Relaxed point defects in YBiGeO5 (Pbca)

Each is one defect in a periodic cell, named by the atoms that it adds and removes. Nearby atoms may have rearranged, and its site needn't be the most stable one. Unless it was free, the lattice is the bulk crystal's, which may come from another functional.

Ge in place of one O atom (Bi16Ge17O79Y16, charge -3, atomic moments summing to 0.7 μB), loosely relaxed in r2SCAN:
128
Lattice="-10.7029 0 0 0 0 -11.0656 0 -15.2741 0" pbc="T T T"
O -9.046 -13.454 -10.775
O -4.306 -5.682 -10.757
O -3.683 -13.439 -10.713
O -9.671 -5.64 -10.743
O -9.127 -8.488 -10.585
O -9.677 -1.033 -10.634
O -4.325 -0.997 -10.613
O -3.804 -8.532 -10.545
Ge -8.082 -1.499 -10.022
Ge -2.734 -1.508 -10.029
Ge -10.679 -9.077 -9.94
Ge -5.368 -9.109 -9.942
Y -10.664 -14.489 -9.516
Y -5.325 -14.442 -9.512
Bi -8.313 -11.648 -9.487
Y -8.097 -6.783 -9.485
Y -2.719 -6.825 -9.455
Bi -2.917 -11.643 -9.436
Bi -10.493 -3.977 -9.424
Bi -5.13 -4.01 -9.44
O -8.353 -3.066 -9.202
O -3.017 -3.074 -9.213
O -5.058 -10.668 -9.137
O -10.296 -10.61 -9.117
O -7.249 -0.356 -8.985
O -1.886 -0.41 -8.964
O -6.154 -7.925 -8.908
O -0.754 -7.907 -8.87
O -1.407 -13.007 -8.614
O -6.722 -12.959 -8.471
O -6.686 -5.303 -8.458
O -1.34 -5.302 -8.454
O -9.373 -13.031 -8.191
O -4.051 -12.968 -8.122
O -9.37 -5.288 -8.118
O -4.009 -5.319 -8.137
O -9.87 -0.486 -7.724
O -4.599 -0.393 -7.692
O -7.674 -10.566 -7.551
O -8.767 -7.865 -7.609
O -3.429 -7.935 -7.592
O -2.394 -10.677 -7.403
O -5.652 -3.107 -7.4
O -0.336 -3.111 -7.394
Y -2.664 -14.509 -7.173
Bi -7.808 -3.995 -7.156
Bi -2.454 -3.982 -7.156
Y -7.972 -14.503 -7.124
Bi -0.232 -11.766 -7.107
Bi -5.638 -11.657 -7.127
Y -5.392 -6.794 -7.076
Y -0.05 -6.793 -7.047
Ge -7.916 -9.052 -6.633
Ge -2.614 -9.119 -6.565
Ge -5.397 -1.523 -6.615
Ge -0.055 -1.519 -6.614
O -0.825 -13.821 -6.215
O -1.703 -1.14 -6.062
O -6.305 -8.581 -6.035
O -1.035 -8.554 -5.969
O -7.009 -1.082 -6.043
O -6.265 -13.522 -5.903
O -7.035 -5.709 -5.84
O -1.671 -5.671 -5.818
O -9.012 -14.549 -5.151
O -3.622 -9.504 -5.155
O -8.864 -9.35 -5.167
O -9.719 -2.015 -5.247
O -4.36 -1.946 -5.235
O -3.664 -14.333 -5.072
O -9.68 -6.603 -5.03
O -4.307 -6.629 -5.049
Ge -10.638 -13.969 -4.629
Ge -5.268 -13.833 -4.462
Ge -8.069 -6.146 -4.451
Ge -2.712 -6.141 -4.448
Bi -8.067 -11.285 -4.277
Ge -10.689 -11.737 -4.178
Y -8.077 -0.894 -3.99
Y -2.727 -0.858 -3.995
Y -10.644 -8.456 -3.893
Y -5.28 -8.462 -3.938
Bi -10.5 -3.675 -3.892
Bi -5.136 -3.651 -3.894
Bi -2.834 -11.207 -3.735
O -3.017 -4.558 -3.666
O -8.334 -4.55 -3.681
O -0.704 -15.183 -3.57
O -5.074 -12.289 -3.614
O -6.08 -15.042 -3.467
O -7.195 -7.232 -3.397
O -1.875 -7.222 -3.362
O -6.702 -9.864 -2.885
O -6.682 -2.35 -2.918
O -1.359 -2.366 -2.934
O -1.434 -9.778 -2.727
O -9.369 -2.352 -2.606
O -4.018 -2.322 -2.607
O -4.081 -9.868 -2.493
O -9.427 -9.697 -2.448
O -9.857 -7.112 -2.153
O -8.77 -15.007 -2.129
O -3.425 -14.95 -2.126
O -4.561 -7.233 -2.119
O -7.71 -12.241 -1.852
O -5.671 -4.551 -1.842
O -0.352 -4.519 -1.805
O -2.39 -12.16 -1.702
Bi -5.659 -11.246 -1.637
Bi -0.034 -11.175 -1.554
Y -7.973 -8.418 -1.553
Bi -7.813 -3.66 -1.626
Bi -2.474 -3.659 -1.62
Y -5.407 -0.827 -1.576
Y -0.064 -0.843 -1.603
Y -2.651 -8.414 -1.479
Ge -7.985 -13.814 -1.092
Ge -2.641 -13.786 -1.051
Ge -5.378 -6.127 -1.043
Ge -0.026 -6.103 -1.033
O -6.399 -14.359 -0.475
O -1.058 -14.385 -0.497
O -6.961 -6.603 -0.415
O -1.604 -6.611 -0.405
O -7.024 -1.952 -0.316
O -1.686 -1.952 -0.329
O -6.434 -9.541 -0.229
O -1.143 -9.471 -0.131

Ge in place of one Y atom (Bi16Ge17O80Y15, charge +1), loosely relaxed in r2SCAN:
128
Lattice="-10.7029 0 0 0 0 -11.0656 0 -15.2741 0" pbc="T T T"
O -3.726 -13.368 -10.79
O -9.674 -5.712 -10.838
O -4.348 -5.708 -10.773
O -9.074 -8.612 -10.61
O -3.7 -8.584 -10.615
O -4.29 -0.967 -10.617
O -9.266 -13.563 -10.436
O -9.876 -0.838 -10.437
Ge -2.695 -1.52 -10.068
Ge -10.656 -9.114 -9.986
Ge -5.277 -9.119 -10.003
Ge -8.196 -1.394 -9.938
Ge -0.158 -14.65 -9.6
Y -5.299 -14.471 -9.492
Bi -2.849 -11.664 -9.51
Y -8.078 -6.83 -9.521
Y -2.734 -6.816 -9.511
Bi -10.508 -4.037 -9.486
Bi -8.267 -11.649 -9.381
Bi -5.132 -4.004 -9.437
O -4.895 -10.718 -9.268
O -8.467 -2.982 -9.177
O -3.005 -3.029 -9.185
O -10.335 -10.647 -9.118
O -1.759 -0.362 -9.068
O -6.088 -7.961 -8.961
O -0.77 -7.942 -8.969
O -7.27 -0.335 -8.9
O -1.031 -13.202 -8.681
O -6.616 -12.96 -8.481
O -6.701 -5.305 -8.49
O -1.34 -5.32 -8.46
O -3.888 -12.991 -8.178
O -9.38 -5.324 -8.169
O -4.015 -5.301 -8.126
O -9.141 -12.681 -7.758
O -10.075 -0.117 -7.844
O -4.515 -0.358 -7.674
O -7.429 -10.511 -7.632
O -8.787 -7.957 -7.642
O -3.445 -7.989 -7.649
O -2.378 -10.741 -7.488
O -0.351 -2.973 -7.52
O -5.734 -3.023 -7.434
Bi -5.486 -11.638 -7.212
Bi -7.824 -4.01 -7.179
Bi -2.44 -4 -7.161
Y -2.568 -14.477 -7.127
Y -7.973 -14.405 -7.096
Bi -0.19 -11.645 -7.136
Y -5.403 -6.824 -7.092
Y -0.053 -6.842 -7.107
Ge -0.048 -1.396 -6.742
Ge -2.643 -9.177 -6.63
Ge -7.939 -9.124 -6.637
Ge -5.382 -1.472 -6.616
O -1.045 -8.667 -6.037
O -6.4 -8.569 -5.953
O -1.623 -0.954 -6.045
O -6.933 -0.896 -5.97
O -1.035 -13.369 -5.858
O -6.36 -13.301 -5.829
O -7.023 -5.706 -5.839
O -1.648 -5.722 -5.832
O -9.667 -1.829 -5.394
O -9.012 -9.747 -5.343
O -4.335 -1.958 -5.257
O -3.668 -9.626 -5.235
O -9.106 -14.311 -5.055
O -3.741 -14.335 -5.101
O -9.627 -6.755 -5.086
O -4.294 -6.731 -5.083
Ge -10.702 -13.797 -4.472
Ge -5.319 -13.802 -4.475
Ge -8.06 -6.185 -4.47
Ge -2.716 -6.191 -4.484
Y -10.652 -8.512 -4.008
Y -5.287 -8.492 -3.958
Bi -10.478 -3.609 -3.987
Y -8.096 -0.784 -3.976
Y -2.765 -0.839 -3.993
Bi -8.274 -11.343 -3.863
Bi -5.164 -3.635 -3.904
Bi -2.909 -11.313 -3.848
O -10.42 -12.217 -3.685
O -8.392 -4.611 -3.669
O -3.055 -4.616 -3.697
O -5.013 -12.279 -3.594
O -6.132 -14.945 -3.406
O -0.812 -14.942 -3.409
O -7.242 -7.331 -3.418
O -1.896 -7.347 -3.447
O -1.36 -2.347 -3.001
O -6.715 -10.013 -2.914
O -1.35 -9.978 -2.905
O -6.715 -2.304 -2.914
O -9.379 -9.955 -2.652
O -9.394 -2.299 -2.672
O -4.048 -2.327 -2.599
O -4.03 -10.015 -2.533
O -3.398 -15.012 -2.066
O -9.939 -7.36 -2.144
O -4.568 -7.312 -2.122
O -8.888 -14.949 -2.021
O -0.347 -4.629 -2.002
O -5.728 -4.592 -1.872
O -2.255 -12.302 -1.829
Bi -2.467 -3.692 -1.704
O -7.941 -12.211 -1.598
Bi -5.637 -11.307 -1.576
Bi -0.191 -11.267 -1.614
Y -7.979 -8.472 -1.567
Y -2.609 -8.464 -1.564
Bi -7.846 -3.632 -1.647
Y -0.105 -0.851 -1.608
Y -5.467 -0.806 -1.546
Ge -5.397 -6.166 -1.076
Ge -0.034 -6.17 -1.129
Ge -2.616 -13.842 -1.02
Ge -8.174 -13.833 -0.862
O -6.976 -6.701 -0.471
O -1.618 -6.661 -0.487
O -6.528 -14.315 -0.375
O -1.669 -1.979 -0.367
O -1.023 -14.384 -0.308
O -6.346 -9.565 -0.29
O -1.01 -9.59 -0.272
O -7.254 -1.805 -0.328

Ge in place of one Y atom (Bi16Ge17O80Y15, charge -1), loosely relaxed in r2SCAN:
128
Lattice="-10.7029 0 0 0 0 -11.0656 0 -15.2741 0" pbc="T T T"
O -3.726 -13.339 -10.807
O -8.995 -13.236 -10.83
O -9.689 -5.722 -10.769
O -4.353 -5.703 -10.772
O -9.673 -1.186 -10.653
O -9.092 -8.607 -10.602
O -3.734 -8.578 -10.622
O -4.299 -0.953 -10.631
Ge -10.682 -9.123 -9.998
Ge -5.308 -9.128 -10.005
Ge -8.071 -1.504 -10.005
Ge -2.727 -1.485 -10.017
Ge -0.151 -14.576 -9.452
Y -5.303 -14.459 -9.518
Y -8.087 -6.829 -9.503
Y -2.739 -6.805 -9.514
Bi -8.29 -11.653 -9.434
Bi -2.87 -11.684 -9.445
Bi -10.452 -3.982 -9.443
Bi -5.151 -4 -9.427
O -10.414 -10.68 -9.172
O -4.971 -10.688 -9.204
O -8.323 -3.076 -9.164
O -3.044 -3.034 -9.182
O -6.124 -7.976 -8.955
O -0.784 -7.951 -8.963
O -7.257 -0.341 -8.973
O -1.917 -0.337 -8.953
O -6.68 -12.957 -8.499
O -6.693 -5.334 -8.453
O -1.341 -5.306 -8.483
O -1.342 -12.993 -8.422
O -4.009 -12.988 -8.158
O -9.367 -5.321 -8.129
O -4.018 -5.312 -8.139
O -9.296 -12.831 -7.974
O -3.449 -7.945 -7.658
O -4.577 -0.351 -7.66
O -8.801 -7.952 -7.645
O -9.974 -0.308 -7.63
O -2.387 -10.688 -7.426
O -7.619 -10.635 -7.407
O -5.697 -3.062 -7.395
O -0.345 -3.047 -7.423
Bi -5.571 -11.653 -7.187
Bi -2.452 -4 -7.174
Y -8.019 -14.456 -7.143
Y -2.619 -14.463 -7.088
Bi -0.228 -11.658 -7.141
Y -5.408 -6.814 -7.098
Y -0.064 -6.816 -7.105
Bi -7.809 -4.011 -7.147
Ge -7.974 -9.097 -6.597
Ge -2.649 -9.117 -6.622
Ge -5.407 -1.48 -6.602
Ge -0.06 -1.481 -6.6
O -1.064 -8.598 -6.006
O -6.405 -8.548 -5.972
O -7 -0.973 -6.012
O -1.661 -0.999 -5.999
O -6.372 -13.367 -5.858
O -1.023 -13.37 -5.805
O -7.008 -5.714 -5.812
O -1.664 -5.717 -5.843
O -9.04 -9.543 -5.241
O -3.697 -9.543 -5.245
O -9.71 -1.942 -5.237
O -4.367 -1.927 -5.224
O -9.076 -14.329 -5.067
O -3.74 -14.335 -5.089
O -9.656 -6.683 -5.074
O -4.299 -6.675 -5.075
Ge -10.663 -13.824 -4.455
Ge -5.326 -13.81 -4.486
Ge -8.071 -6.17 -4.458
Ge -2.71 -6.165 -4.474
Y -10.646 -8.475 -3.978
Y -5.296 -8.454 -3.97
Y -8.102 -0.823 -3.98
Y -2.741 -0.837 -3.968
Bi -8.248 -11.285 -3.931
Bi -2.9 -11.269 -3.934
Bi -10.489 -3.64 -3.902
Bi -5.14 -3.647 -3.904
O -5.003 -12.239 -3.685
O -3.012 -4.597 -3.669
O -10.352 -12.26 -3.639
O -8.378 -4.605 -3.649
O -6.145 -14.963 -3.446
O -0.772 -14.991 -3.43
O -7.262 -7.321 -3.405
O -1.896 -7.316 -3.425
O -6.688 -9.965 -2.951
O -1.335 -9.97 -2.947
O -6.701 -2.332 -2.942
O -1.344 -2.335 -2.925
O -9.363 -9.991 -2.597
O -4.013 -9.957 -2.622
O -9.371 -2.327 -2.616
O -4.021 -2.342 -2.596
O -3.518 -14.936 -2.169
O -8.785 -14.976 -2.095
O -9.931 -7.333 -2.115
O -4.569 -7.307 -2.119
O -7.61 -12.287 -1.996
O -2.368 -12.232 -1.92
O -5.716 -4.608 -1.885
O -0.337 -4.607 -1.876
Bi -5.567 -11.291 -1.658
Bi -0.24 -11.309 -1.633
Y -7.975 -8.486 -1.561
Y -2.616 -8.469 -1.572
Bi -2.456 -3.656 -1.637
Bi -7.826 -3.626 -1.625
Y -5.431 -0.83 -1.583
Y -0.051 -0.813 -1.51
Ge -7.968 -13.789 -1.082
Ge -2.684 -13.805 -1.111
Ge -5.399 -6.167 -1.07
Ge -0.035 -6.173 -1.069
O -1.116 -14.35 -0.529
O -6.385 -14.334 -0.481
O -6.976 -6.704 -0.458
O -1.626 -6.687 -0.47
O -6.357 -9.577 -0.309
O -1.014 -9.566 -0.313
O -6.981 -1.962 -0.284
O -1.683 -1.961 -0.302

Ge in place of one Bi atom (Bi15Ge17O80Y16, charge +1), loosely relaxed in r2SCAN:
128
Lattice="-10.7029 0 0 0 0 -11.0656 0 -15.2741 0" pbc="T T T"
O -3.724 -13.369 -10.775
O -9.056 -13.298 -10.79
O -4.334 -5.707 -10.749
O -9.681 -0.889 -10.657
O -3.7 -8.562 -10.568
O -9.099 -8.467 -10.564
O -4.318 -0.976 -10.624
O -9.813 -5.389 -10.498
Ge -10.658 -9.086 -9.974
Ge -5.286 -9.098 -9.969
Ge -8.205 -1.569 -9.987
Ge -2.712 -1.452 -10.025
Y -5.32 -14.501 -9.51
Y -10.66 -14.413 -9.545
Y -2.696 -6.792 -9.494
Bi -5.099 -3.987 -9.463
Bi -2.921 -11.653 -9.442
Bi -8.234 -11.638 -9.417
Y -8.028 -6.814 -9.428
O -5.011 -10.667 -9.16
O -10.324 -10.649 -9.179
O -8.723 -3.165 -9.227
O -3.053 -3 -9.198
Ge -10.249 -4.29 -8.986
O -1.917 -0.285 -8.99
O -6.093 -7.932 -8.923
O -0.766 -7.943 -8.908
O -7.295 -0.497 -8.921
O -1.167 -5.152 -8.655
O -6.693 -12.996 -8.464
O -1.339 -12.936 -8.473
O -6.656 -5.283 -8.437
O -4.014 -12.977 -8.139
O -9.361 -12.948 -8.137
O -3.924 -5.283 -8.143
O -9.316 -5.358 -7.889
O -0.296 -2.986 -7.802
O -9.916 -0.297 -7.71
O -4.569 -0.33 -7.653
O -8.781 -7.99 -7.62
O -3.396 -7.927 -7.614
O -7.673 -10.701 -7.357
O -2.328 -10.667 -7.424
O -5.629 -3.055 -7.404
Bi -2.389 -3.926 -7.27
Bi -0.224 -11.639 -7.163
Y -7.971 -14.481 -7.112
Y -2.604 -14.465 -7.111
Bi -5.569 -11.687 -7.14
Y -5.34 -6.805 -7.072
Y -0.041 -6.927 -7.01
Bi -7.672 -3.985 -7.045
Ge -10.697 -1.517 -6.738
Ge -7.959 -9.126 -6.558
Ge -2.628 -9.124 -6.577
Ge -5.363 -1.475 -6.593
O -1.596 -1.091 -6.101
O -6.384 -8.554 -5.973
O -6.965 -1.001 -5.997
O -1.043 -8.639 -5.917
O -1.663 -5.724 -5.923
O -6.356 -13.383 -5.82
O -0.999 -13.366 -5.847
O -6.987 -5.701 -5.809
O -9.663 -2.07 -5.401
O -3.703 -9.566 -5.232
O -9.016 -9.523 -5.179
O -4.318 -1.946 -5.236
O -9.091 -14.364 -5.098
O -3.722 -14.34 -5.085
O -4.277 -6.669 -5.052
O -9.643 -6.698 -5.02
Ge -10.655 -13.801 -4.473
Ge -2.676 -6.134 -4.501
Ge -5.3 -13.816 -4.448
Ge -8.056 -6.152 -4.443
Y -8.084 -0.836 -3.993
Y -2.728 -0.841 -3.987
Bi -8.253 -11.255 -3.868
Bi -2.896 -11.26 -3.889
Y -10.623 -8.428 -3.87
Y -5.283 -8.444 -3.947
Bi -10.503 -3.643 -3.913
Bi -5.107 -3.643 -3.877
O -2.968 -4.565 -3.696
O -8.362 -4.55 -3.725
O -10.361 -12.243 -3.637
O -4.994 -12.245 -3.639
O -0.782 -14.975 -3.466
O -6.128 -14.977 -3.421
O -7.243 -7.284 -3.38
O -1.872 -7.266 -3.414
O -6.686 -9.941 -2.912
O -1.337 -9.938 -2.904
O -6.696 -2.326 -2.909
O -1.339 -2.317 -2.945
O -9.374 -2.297 -2.67
O -4.004 -9.936 -2.589
O -4.01 -2.324 -2.589
O -9.363 -9.932 -2.538
O -3.476 -14.959 -2.136
O -8.817 -14.937 -2.147
O -4.589 -7.31 -2.073
O -7.655 -12.241 -1.876
O -2.367 -12.215 -1.865
O -9.869 -7.163 -1.947
O -5.709 -4.589 -1.857
O -0.292 -4.51 -1.815
Bi -5.566 -11.257 -1.621
Bi -0.246 -11.273 -1.605
Bi -7.844 -3.653 -1.65
Bi -2.433 -3.622 -1.62
Y -5.439 -0.849 -1.553
Y -0.071 -0.811 -1.59
Y -7.954 -8.427 -1.513
Y -2.61 -8.423 -1.547
Ge -8.008 -13.804 -1.075
Ge -2.674 -13.8 -1.085
Ge -5.402 -6.147 -1.04
Ge -0.023 -6.018 -0.913
O -1.073 -14.301 -0.498
O -6.456 -14.383 -0.438
O -6.997 -6.628 -0.403
O -1.598 -6.643 -0.414
O -6.345 -9.525 -0.271
O -0.994 -9.53 -0.282
O -1.68 -1.915 -0.325
O -7.081 -2.053 -0.22
